Relaxed structures from a DFT study of a free-standing 0.42 nm thick (110) film of TiAl (P4/mmm); indices of the four-atom cell, 3 atomic layers, both faces Al-terminated

They can include metastable forms, forms that only their symmetry keeps from distorting, and reference structures, such as a clean host or a free molecule. Many lattices were held, and may come from another functional.

A film (2 Al and 1 Ti atoms), relaxed in PBEsol:
3
Lattice="2.8119 0 0 0 4.0631 0 0 0 17.8" pbc="T T F"
Al 0 0 7.563
Ti 1.406 2.032 8.9
Al 0 0 10.237

A film (2 Al and 1 Ti atoms), relaxed in r2SCAN:
3
Lattice="2.8119 0 0 0 4.0631 0 0 0 17.8" pbc="T T F"
Al 0 0 7.563
Ti 1.406 2.032 8.9
Al 0 0 10.237
